Relaxed crystal structures

SnGe7 (P-43m), relaxed in r2SCAN+rVV10:
{"group": "P-43m", "cell": {"a": 5.772}, "sites": [["Sn", "1a", 0, 0, 0], ["Ge", "3c", 0, 0.5, 0.5], ["Ge", "4e", 0.2585, 0.2585, 0.2585]]}

SnGe9 (I-4), relaxed in r2SCAN+rVV10:
{"group": "I-4", "cell": {"a": 9.077, "c": 5.746}, "sites": [["Sn", "2a", 0, 0, 0], ["Ge", "2c", 0, 0.5, 0.25], ["Ge", "8g", 0.1962, 0.4, -0.001], ["Ge", "8g", 0.2088, 0.8948, 0.2662]]}

SnGe4 (I41/a), relaxed in r2SCAN+rVV10:
{"group": "I4_1/a", "origin": 1, "cell": {"a": 9.214, "c": 5.842}, "sites": [["Sn", "4a", 0, 0, 0], ["Ge", "16f", 0.2048, 0.895, 0.2673]]}

SnGe9 (P21), relaxed in r2SCAN+rVV10:
{"group": "P2_1", "cell": {"a": 7.001, "b": 6.68, "c": 10.699, "beta": 109.11}, "sites": [["Sn", "2a", 0.7344, 0.063, 0.8], ["Ge", "2a", 0.3353, 0.0629, -0.0008], ["Ge", "2a", 0.5332, 0.0622, 0.3973], ["Ge", "2a", 0.93, 0.0621, 0.2061], ["Ge", "2a", 0.1326, 0.0608, 0.5967], ["Ge", "2a", 0.7384, 0.4566, 0.8022], ["Ge", "2a", 0.3335, 0.4309, -0.0122], ["Ge", "2a", 0.5459, 0.4307, 0.4122], ["Ge", "2a", 0.9142, 0.4305, 0.2015], ["Ge", "2a", 0.1357, 0.4321, 0.5974]]}

SnGe9 (I-4m2), relaxed in r2SCAN+rVV10:
{"group": "I-4m2", "cell": {"a": 4.061, "c": 28.778}, "sites": [["Sn", "2a", 0, 0, 0], ["Ge", "4f", 0, 0.5, 0.0559], ["Ge", "4e", 0, 0, 0.3958], ["Ge", "4f", 0, 0.5, 0.6529], ["Ge", "4e", 0, 0, 0.2014], ["Ge", "2c", 0, 0.5, 0.25]]}

SnGe9 (P-1), relaxed in r2SCAN+rVV10:
{"group": "P-1", "cell": {"a": 7.035, "b": 7.031, "c": 10.751, "alpha": 102.56, "beta": 109.12, "gamma": 99.6}, "sites": [["Sn", "2i", 0.7513, 0.6852, 0.937], ["Ge", "2i", 0.9529, 0.7904, 0.636], ["Ge", "2i", 0.1577, 0.8922, 0.3418], ["Ge", "2i", 0.3535, 0.9734, 0.0365], ["Ge", "2i", 0.5465, 0.0841, 0.7351], ["Ge", "2i", 0.7486, 0.1894, 0.438], ["Ge", "2i", 0.9373, 0.2907, 0.1451], ["Ge", "2i", 0.1423, 0.3815, 0.8222], ["Ge", "2i", 0.3464, 0.4854, 0.5324], ["Ge", "2i", 0.5635, 0.6018, 0.2511]]}

SnGe9 (P21), relaxed in r2SCAN+rVV10:
{"group": "P2_1", "cell": {"a": 7.015, "b": 13.31, "c": 10.718, "beta": 109.09}, "sites": [["Sn", "2a", -0.0006, 0.906, -0.0002], ["Sn", "2a", 0.5326, 0.1551, 0.4001], ["Ge", "2a", 0.1993, 0.9057, 0.4046], ["Ge", "2a", 0.398, 0.9083, 0.7986], ["Ge", "2a", 0.601, 0.9031, 0.2008], ["Ge", "2a", 0.8029, 0.9064, 0.5965], ["Ge", "2a", 0.0033, 0.1023, 0.0016], ["Ge", "2a", 0.1818, 0.0891, 0.3998], ["Ge", "2a", 0.402, 0.0926, 0.7995], ["Ge", "2a", 0.5997, 0.0869, 0.1897], ["Ge", "2a", 0.8146, 0.09, 0.6108], ["Ge", "2a", 0.337, 0.1549, -0.0028], ["Ge", "2a", 0.7337, 0.1554, 0.8014], ["Ge", "2a", 0.9287, 0.1547, 0.2003], ["Ge", "2a", 0.1362, 0.1548, 0.6023], ["Ge", "2a", 0.353, 0.3399, 0.0016], ["Ge", "2a", 0.5283, 0.3525, 0.3977], ["Ge", "2a", 0.7217, 0.3413, 0.7873], ["Ge", "2a", 0.9309, 0.3402, 0.2118], ["Ge", "2a", 0.1324, 0.3418, 0.6014]]}
